Relaxed structures: Fm-3m Mg2Ge(110) on Pnma Sb2S3(100)

3 cells of Mg2Ge(110) on 2 of Sb2S3(100), with [1-1-2] along [010]; the film is strained by +2.1% and −1.2% in the plane and −0.1% along its normal. The learned potential PET-MAD placed the film on the substrate, for up to three pairs of terminations. DFT then relaxed up to 6 Å on each side of the interface, with the rest of the substrate held and the rest of the film rigid, and the same atoms of each slab alone.

The interface (30 Ge, 60 Mg, 48 S and 32 Sb atoms), relaxed in r2SCAN+rVV10:
170
Lattice="7.6777 0 0 0 11.2201 0 0 0 57.6" pbc="T T F"
S 0.951 2.081 6.861
S 4.79 2.081 6.861
Sb 2.872 0.428 7.55
Sb 6.71 0.428 7.55
S 2.871 4.945 7.602
S 6.71 4.945 7.602
S 0.956 9.772 8.678
S 4.794 9.772 8.678
Sb 0.952 3.829 8.789
Sb 4.791 3.829 8.789
Sb 2.875 7.598 9.538
Sb 6.714 7.598 9.538
S 2.875 1.307 9.821
S 6.713 1.307 9.821
S 0.954 6.249 10.572
S 4.793 6.249 10.572
Sb 0.949 10.801 10.913
Sb 4.788 10.801 10.913
S 2.873 9.023 11.589
S 6.712 9.023 11.589
S 0.96 3.47 12.591
S 4.799 3.47 12.591
Sb 2.879 5.224 13.244
Sb 6.718 5.224 13.244
S 2.879 0.681 13.515
S 6.718 0.681 13.515
S 0.96 6.979 14.364
S 4.799 6.979 14.364
Sb 0.96 1.948 14.609
Sb 4.799 1.948 14.609
Sb 2.879 9.272 15.264
Sb 6.718 9.272 15.264
S 2.879 4.241 15.509
S 6.718 4.241 15.509
S 0.96 10.539 16.358
S 4.799 10.539 16.358
Sb 0.96 5.997 16.63
Sb 4.799 5.997 16.63
S 2.879 7.751 17.282
S 6.718 7.751 17.282
S 0.96 2.14 18.313
S 4.799 2.14 18.313
Sb 2.879 0.387 18.965
Sb 6.718 0.387 18.965
S 2.879 4.929 19.237
S 6.718 4.929 19.237
S 0.96 9.851 20.086
S 4.799 9.851 20.086
Sb 0.96 3.662 20.33
Sb 4.799 3.662 20.33
Sb 2.879 7.558 20.986
Sb 6.718 7.558 20.986
S 2.879 1.369 21.231
S 6.718 1.369 21.231
S 0.96 6.291 22.079
S 4.799 6.291 22.079
Sb 0.96 10.834 22.351
Sb 4.799 10.834 22.351
S 2.879 9.08 23.004
S 6.718 9.08 23.004
S 4.785 3.105 23.824
S 0.956 3.183 24.029
Sb 2.823 4.821 24.46
Sb 6.906 4.976 24.522
S 6.776 0.365 25.244
S 4.772 6.702 25.561
S 0.964 6.595 25.737
Sb 5.007 1.972 26.008
Sb 6.434 9.349 26.333
S 2.962 11.165 26.359
S 2.875 3.89 26.847
S 6.694 3.905 26.846
Sb 4.781 5.494 27.646
Sb 1.116 1.104 27.733
Sb 1.179 5.716 28.021
S 0.329 10.066 28.196
Sb 4.298 10.205 28.182
S 2.748 7.6 28.671
S 5.532 1.1 28.777
S 6.735 7.228 28.784
Mg 1.596 9.177 30.307
Mg 6.827 11.046 30.442
Ge 1.682 0.916 30.46
Mg 4.2 1.882 30.617
Mg 1.718 3.649 30.645
Ge 4.179 4.536 30.73
Mg 4.099 7.226 30.707
Mg 6.599 5.534 30.758
Ge 6.693 8.326 30.84
Mg 0.274 1.75 32.733
Mg 2.861 11.065 32.717
Ge 5.44 0.759 32.813
Ge 0.316 4.522 32.82
Ge 2.821 8.31 32.825
Mg 5.401 3.564 32.911
Mg 2.902 5.467 32.902
Mg 0.361 7.301 32.887
Mg 5.305 9.257 32.921
Ge 1.583 0.806 35
Mg 4.15 1.702 35.057
Mg 1.587 3.571 35.071
Ge 4.141 4.533 35.124
Mg 6.691 5.491 35.079
Mg 4.127 7.343 35.074
Ge 6.699 8.284 35.058
Mg 1.593 9.247 35.053
Mg 6.705 11.093 35.051
Ge 5.42 0.799 37.31
Mg 0.305 1.74 37.309
Mg 5.418 3.6 37.309
Ge 0.302 4.539 37.31
Mg 2.864 5.48 37.309
Mg 0.3 7.34 37.309
Ge 2.861 8.279 37.31
Mg 5.423 9.22 37.309
Mg 2.859 11.08 37.309
Ge 1.581 0.799 39.549
Mg 4.144 1.74 39.549
Mg 1.58 3.6 39.549
Ge 4.141 4.539 39.549
Mg 6.703 5.48 39.549
Mg 4.139 7.34 39.549
Ge 6.7 8.279 39.549
Mg 1.584 9.22 39.549
Mg 6.698 11.08 39.549
Ge 5.42 0.799 41.789
Mg 0.305 1.74 41.788
Mg 5.418 3.6 41.789
Ge 0.302 4.539 41.789
Mg 2.864 5.48 41.788
Mg 0.3 7.34 41.789
Ge 2.861 8.279 41.789
Mg 5.423 9.22 41.788
Mg 2.859 11.08 41.789
Ge 1.581 0.799 44.029
Mg 4.144 1.74 44.028
Mg 1.58 3.6 44.028
Ge 4.141 4.539 44.029
Mg 6.703 5.48 44.028
Mg 4.139 7.34 44.028
Ge 6.7 8.279 44.029
Mg 1.584 9.22 44.028
Mg 6.698 11.08 44.028
Ge 5.42 0.799 46.268
Mg 0.305 1.74 46.268
Mg 5.418 3.6 46.268
Ge 0.302 4.539 46.268
Mg 2.864 5.48 46.268
Mg 0.3 7.34 46.268
Ge 2.861 8.279 46.268
Mg 5.423 9.22 46.268
Mg 2.859 11.08 46.268
Mg 4.161 1.721 48.531
Mg 1.561 3.616 48.529
Mg 6.72 5.461 48.531
Mg 4.12 7.356 48.529
Mg 1.602 9.201 48.531
Mg 6.679 11.096 48.529
Ge 1.581 0.798 48.558
Ge 4.141 4.538 48.558
Ge 6.7 8.278 48.558
Mg 0.206 1.828 50.67
Mg 5.512 3.507 50.672
Mg 2.765 5.568 50.67
Mg 0.394 7.248 50.672
Mg 5.324 9.308 50.67
Mg 2.953 10.988 50.672
Ge 5.418 0.794 50.772
Ge 0.299 4.535 50.772
Ge 2.858 8.275 50.772

The strained slab of Fm-3m Mg2Ge(110) alone (30 Ge and 60 Mg atoms), relaxed in r2SCAN+rVV10:
90
Lattice="7.6777 0 0 0 11.2201 0 0 0 33.6" pbc="T T F"
Ge 1.574 0.803 6.669
Ge 4.133 4.543 6.669
Ge 6.692 8.283 6.669
Mg 4.043 1.832 6.795
Mg 1.663 3.513 6.795
Mg 6.603 5.572 6.795
Mg 4.222 7.253 6.795
Mg 1.484 9.312 6.795
Mg 6.781 10.993 6.795
Ge 5.413 0.803 8.909
Mg 0.318 1.724 8.941
Mg 5.389 3.623 8.942
Ge 0.294 4.543 8.909
Mg 2.877 5.464 8.941
Mg 0.271 7.362 8.942
Ge 2.853 8.283 8.909
Mg 5.436 9.204 8.941
Mg 2.83 11.102 8.942
Ge 1.574 0.805 11.21
Mg 4.132 1.756 11.19
Mg 1.576 3.595 11.19
Ge 4.134 4.545 11.21
Mg 6.691 5.495 11.19
Mg 4.135 7.335 11.19
Ge 6.693 8.285 11.21
Mg 1.573 9.236 11.19
Mg 6.695 11.075 11.19
Ge 5.414 0.807 13.432
Mg 0.298 1.748 13.431
Mg 5.412 3.607 13.431
Ge 0.295 4.547 13.432
Mg 2.857 5.488 13.431
Mg 0.293 7.347 13.431
Ge 2.854 8.287 13.432
Mg 5.416 9.228 13.431
Mg 2.852 11.087 13.431
Ge 1.575 0.807 15.671
Mg 4.137 1.748 15.671
Mg 1.573 3.607 15.671
Ge 4.134 4.547 15.671
Mg 6.696 5.488 15.671
Mg 4.132 7.347 15.671
Ge 6.693 8.287 15.671
Mg 1.577 9.228 15.671
Mg 6.691 11.087 15.671
Ge 5.414 0.807 17.911
Mg 0.298 1.748 17.91
Mg 5.412 3.607 17.91
Ge 0.295 4.547 17.911
Mg 2.857 5.488 17.91
Mg 0.293 7.347 17.91
Ge 2.854 8.287 17.911
Mg 5.416 9.228 17.91
Mg 2.852 11.087 17.91
Mg 4.137 1.748 20.15
Mg 6.696 5.488 20.15
Mg 1.577 9.228 20.15
Ge 1.575 0.807 20.15
Mg 1.573 3.607 20.15
Ge 4.134 4.547 20.15
Mg 4.132 7.347 20.15
Ge 6.693 8.287 20.15
Mg 6.691 11.087 20.15
Ge 5.414 0.807 22.39
Mg 0.298 1.748 22.39
Mg 5.412 3.607 22.39
Ge 0.295 4.547 22.39
Mg 2.857 5.488 22.39
Mg 0.293 7.347 22.39
Ge 2.854 8.287 22.39
Mg 5.416 9.228 22.39
Mg 2.852 11.087 22.39
Ge 1.575 0.805 24.68
Mg 4.154 1.729 24.652
Mg 1.554 3.623 24.65
Ge 4.134 4.545 24.68
Mg 6.713 5.469 24.652
Mg 4.113 7.364 24.65
Ge 6.693 8.285 24.68
Mg 1.595 9.209 24.652
Mg 6.673 11.104 24.65
Mg 0.199 1.836 26.792
Mg 5.505 3.515 26.793
Mg 2.758 5.576 26.792
Mg 0.387 7.255 26.793
Mg 5.318 9.316 26.792
Mg 2.946 10.995 26.793
Ge 5.411 0.802 26.893
Ge 0.292 4.542 26.893
Ge 2.852 8.282 26.893
